Relaxed surfaces of FeTiSbO6 (P42nm)

Miller indices refer to the conventional cell with roughly a = 4.7 Å, c = 9.0 Å. A slab's termination, or an adsorbate's site, needn't be the most stable one. Unless it was free, the lattice is the bulk crystal's, which may come from another functional.

A (110) slab (16 Fe, 96 O, 16 Sb and 16 Ti atoms), relaxed in r2SCAN+U:
144
Lattice="9.1344 0 0 0 13.1044 0 0 0 27.1263" pbc="T T F"
O 6.144 3.275 7.248
O 6.144 9.827 7.248
O 3.012 3.274 7.311
O 9.106 3.276 7.303
O 3.012 9.827 7.311
O 9.106 9.828 7.303
Fe 4.587 3.276 8.347
Ti 7.541 3.277 8.297
Fe 4.587 9.828 8.347
Ti 7.541 9.829 8.297
O 1.566 1.224 8.519
O 4.566 1.214 8.5
O 7.576 1.235 8.492
Sb 1.512 3.276 8.482
O 1.567 5.327 8.519
O 4.566 5.339 8.499
O 7.575 5.318 8.491
O 1.566 7.777 8.519
O 4.566 7.766 8.5
O 7.576 7.787 8.492
Sb 1.512 9.828 8.482
O 1.567 11.879 8.519
O 4.566 11.892 8.499
O 7.575 11.87 8.491
Fe 0.004 0 8.825
Ti 3 -0.001 8.843
Sb 6.087 0 8.81
Fe 0.004 6.552 8.825
Ti 3 6.551 8.843
Sb 6.087 6.553 8.81
O 0.058 3.276 9.835
O 6.111 3.277 9.818
O 0.058 9.829 9.835
O 6.111 9.829 9.818
O 2.98 3.277 9.915
O 2.98 9.829 9.915
O 3.015 0 10.648
O 3.015 6.552 10.648
O 0.018 0 10.721
O 6.117 -0.001 10.719
O 0.018 6.552 10.721
O 6.117 6.551 10.719
Fe 0.015 3.276 11.745
Fe 0.015 9.828 11.745
Ti 3.033 3.277 11.762
Sb 6.101 3.276 11.755
Ti 3.033 9.829 11.762
Sb 6.101 9.828 11.755
O 1.572 1.975 11.927
O 4.568 2.011 11.896
O 7.591 1.964 11.881
O 4.568 4.542 11.896
O 1.572 4.577 11.927
O 7.591 4.587 11.881
O 1.572 8.527 11.927
O 7.591 8.516 11.881
O 4.568 8.563 11.896
O 1.572 11.13 11.927
O 4.568 11.094 11.896
O 7.591 11.14 11.881
Sb 1.522 0 12.032
Sb 1.522 6.552 12.032
Fe 4.593 0 12.087
Ti 7.592 0 12.081
Fe 4.593 6.553 12.087
Ti 7.592 6.552 12.081
O 9.11 0 13.248
O 9.11 6.552 13.248
O 3.035 0 13.254
O 6.152 0 13.309
O 3.035 6.552 13.254
O 6.152 6.552 13.309
O 6.152 3.276 13.817
O 6.152 9.828 13.817
O 3.035 3.276 13.872
O 9.11 3.276 13.877
O 3.035 9.828 13.872
O 9.11 9.828 13.877
Fe 4.593 3.277 15.039
Ti 7.592 3.276 15.044
Fe 4.593 9.829 15.039
Ti 7.592 9.828 15.044
Sb 1.522 3.276 15.094
Sb 1.522 9.829 15.094
O 1.572 1.302 15.199
O 4.568 1.266 15.23
O 7.591 1.312 15.245
O 7.591 5.241 15.245
O 1.572 5.251 15.199
O 4.568 5.287 15.23
O 4.568 7.818 15.23
O 1.572 7.854 15.199
O 7.591 7.864 15.245
O 1.572 11.803 15.199
O 4.568 11.839 15.23
O 7.591 11.793 15.245
Fe 0.015 0 15.38
Ti 3.033 0 15.363
Sb 6.102 0 15.37
Fe 0.015 6.552 15.38
Ti 3.033 6.553 15.363
Sb 6.102 6.552 15.37
O 0.018 3.276 16.404
O 6.117 3.276 16.406
O 0.018 9.828 16.404
O 6.117 9.828 16.406
O 3.014 3.276 16.478
O 3.014 9.828 16.478
O 2.98 0 17.21
O 2.98 6.552 17.21
O 0.058 0 17.29
O 6.11 0 17.307
O 0.058 6.552 17.29
O 6.11 6.552 17.307
Fe 0.003 3.276 18.3
Ti 3 3.275 18.282
Sb 6.087 3.276 18.315
Fe 0.003 9.828 18.3
Ti 3 9.828 18.282
Sb 6.087 9.828 18.315
Sb 1.512 0 18.643
O 7.575 2.041 18.635
O 1.567 2.051 18.606
O 4.565 2.063 18.626
O 1.566 4.5 18.607
O 4.566 4.49 18.627
O 7.576 4.51 18.635
Sb 1.512 6.552 18.643
O 1.567 8.603 18.606
O 4.565 8.615 18.626
O 7.575 8.593 18.635
O 4.566 11.042 18.627
O 1.566 11.053 18.607
O 7.576 11.062 18.635
Fe 4.587 0 18.778
Ti 7.541 0 18.828
Fe 4.587 6.552 18.778
Ti 7.541 6.552 18.828
O 9.106 0 19.822
O 3.012 6.551 19.814
O 9.106 6.552 19.822
O 3.012 13.103 19.814
O 6.144 -0.001 19.877
O 6.144 6.551 19.877

A (100) slab (8 Fe, 48 O, 8 Sb and 8 Ti atoms), relaxed in r2SCAN+U:
72
Lattice="4.6331 0 0 0 9.1344 0 0 0 32.7529" pbc="T T F"
O 1.723 2.996 7.253
O 1.62 6.148 7.304
O 1.622 9.121 7.317
Fe 2.189 4.579 8.249
Ti 2.12 7.555 8.238
Sb 2.28 1.517 8.327
O 3.372 0.043 9.051
O 3.368 2.999 9.138
O 3.325 6.109 9.06
O 0.963 1.569 9.746
O 0.915 4.558 9.717
O 0.93 7.587 9.677
Fe 4.585 0.018 10.591
Ti 4.596 3.03 10.598
Sb 4.58 6.089 10.555
O 3.686 1.569 11.491
O 3.706 4.558 11.458
O 3.665 7.589 11.463
O 1.372 3.023 12.012
O 1.356 6.137 11.98
O 1.392 9.129 12.024
Sb 2.287 1.527 12.912
Fe 2.276 4.573 12.904
Ti 2.269 7.586 12.888
O 3.215 3.021 13.821
O 3.2 6.138 13.793
O 3.182 9.126 13.782
O 0.885 1.566 14.323
O 0.862 4.566 14.335
O 0.892 7.585 14.3
Fe 4.598 0.005 15.216
Ti 4.598 3.022 15.223
Sb 4.597 6.095 15.214
O 3.685 1.568 16.126
O 3.706 4.564 16.102
O 3.679 7.587 16.128
O 1.362 3.02 16.625
O 1.369 6.135 16.627
O 1.39 9.131 16.651
Sb 2.28 1.528 17.54
Fe 2.281 4.572 17.537
Ti 2.281 7.59 17.53
O 3.201 6.133 18.431
O 3.178 9.133 18.418
O 3.208 3.018 18.453
O 0.899 7.588 18.933
O 0.883 1.57 18.96
O 0.866 4.558 18.972
Fe 4.592 0.006 19.85
Sb 4.603 6.094 19.841
Ti 4.585 3.019 19.866
O 3.708 4.561 20.729
O 3.687 7.59 20.74
O 3.672 1.57 20.773
O 1.348 3.022 21.291
O 1.369 6.136 21.263
O 1.388 9.125 21.296
Sb 2.263 1.521 22.198
Fe 2.268 4.585 22.163
Ti 2.28 7.597 22.155
O 3.281 6.135 23.006
O 3.233 9.125 23.035
O 3.247 3.02 23.076
O 1.053 7.566 23.617
O 1.009 1.541 23.694
O 1.057 4.61 23.703
Sb 4.596 6.084 24.426
Fe 4.505 0.011 24.504
Ti 4.436 2.988 24.515
O 3.936 1.58 25.449
O 3.938 4.554 25.436
O 4.037 7.563 25.499
